Relaxed surfaces of Ag2HgSnTe3S (Cm)

Miller indices refer to the conventional cell with roughly a = 8.9 Å, b = 9.1 Å, c = 7.7 Å, beta = 124.5°. A slab's termination, or an adsorbate's site, needn't be the most stable one. Unless it was free, the lattice is the bulk crystal's, which may come from another functional.

A (010) slab (6 Ag, 3 Hg, 3 S, 3 Sn and 9 Te atoms), relaxed in r2SCAN+rVV10:
24
Lattice="7.6275 0 0 -2.6545 7.1855 0 0 0 27.7127" pbc="T T F"
Te 2.784 0.883 7.048
Ag 0.539 0.617 8.339
Te 1.661 4.306 9.045
Sn 1.315 7.13 9.27
S 6.175 1.01 9.57
Hg -0.75 3.64 10.04
Ag 4.883 7.043 11.314
Te 2.556 0.638 11.571
Ag 2.044 3.397 11.661
Te 4.828 4.3 11.701
Te 6.679 0.769 13.856
Sn -1.19 3.548 13.856
S 1.142 4.304 13.856
Hg 1.347 7.107 13.856
Te 4.828 4.3 16.011
Te 2.556 0.638 16.141
Ag 2.044 3.397 16.052
Ag 4.883 7.043 16.399
Hg -0.75 3.64 17.673
S 6.175 1.01 18.143
Sn 1.315 7.13 18.442
Te 1.661 4.306 18.668
Ag 0.539 0.617 19.374
Te 2.784 0.883 20.664

A (001) slab (6 Ag, 3 Hg, 3 S, 3 Sn and 9 Te atoms), relaxed in r2SCAN+rVV10 with the first 12 atoms held:
24
Lattice="6.2507 0 0 -0.1423 6.2491 0 0 0 31.5213" pbc="T T F"
Ag 4.95 1.47 11.777
Ag 1.357 4.982 11.777
Te 3.225 0.032 13.472
Te -0.041 3.225 13.472
Hg 1.379 1.411 15.093
Sn 4.427 4.529 15.151
S 3.022 3.091 16.53
Te 5.973 6.11 16.871
Ag 4.573 1.878 18.049
Ag 1.773 4.615 18.049
Te 3.175 0.12 19.744
Te 0.048 3.177 19.744
Te 3.016 0.006 7.195
Te -0.063 3.015 7.195
Hg 4.432 4.534 8.726
Sn 1.394 1.426 8.902
S 6.081 6.222 10.275
Te 2.937 3.005 10.634
Hg 4.581 4.687 21.463
Sn 1.872 1.915 21.566
S 0.248 0.254 22.463
Ag 4.944 1.804 23.383
Ag 1.691 4.984 23.383
Te 4.016 4.108 24.172

A (001) slab (6 Ag, 3 Hg, 3 S, 3 Sn and 9 Te atoms), relaxed in r2SCAN+rVV10 with the first 12 atoms held:
24
Lattice="6.2507 0 0 -0.1423 6.2491 0 0 0 31.5213" pbc="T T F"
Ag 4.95 1.47 11.777
Ag 1.357 4.982 11.777
Te 3.225 0.032 13.472
Te -0.041 3.225 13.472
Hg 1.379 1.411 15.093
Sn 4.427 4.529 15.151
S 3.022 3.091 16.53
Te 5.973 6.11 16.871
Ag 4.573 1.878 18.049
Ag 1.773 4.615 18.049
Te 3.175 0.12 19.744
Te 0.048 3.177 19.744
Te 3.021 0.009 7.194
Te -0.06 3.02 7.194
Hg 4.436 4.538 8.729
Sn 1.396 1.428 8.899
S 6.086 6.226 10.275
Te 2.938 3.006 10.632
Hg 4.555 4.66 21.446
Sn 1.837 1.88 21.563
S 0.22 0.225 22.472
Ag 4.859 1.75 23.336
Ag 1.639 4.898 23.336
Te 3.966 4.057 24.15
